Relaxed crystal structures

ScMoO3 (Pnma), relaxed in r2SCAN:
{"group": "Pnma", "cell": {"a": 5.594, "b": 7.565, "c": 5.247}, "sites": [["Sc", "4c", 0.0613, 0.25, 0.4866], ["Mo", "4a", 0, 0, 0], ["O", "4c", 0.411, 0.25, 0.6554], ["O", "8d", 0.1795, 0.5709, 0.6697]]}
